Relaxed crystal structures

Hf4ZrC5 (I4/m), relaxed in PBEsol:
{"group": "I4/m", "cell": {"a": 7.304, "c": 4.619}, "sites": [["Hf", "8h", 0.1999, 0.3997, 0], ["Zr", "2a", 0, 0, 0], ["C", "2b", 0, 0, 0.5], ["C", "8h", 0.1006, 0.6984, 0]]}
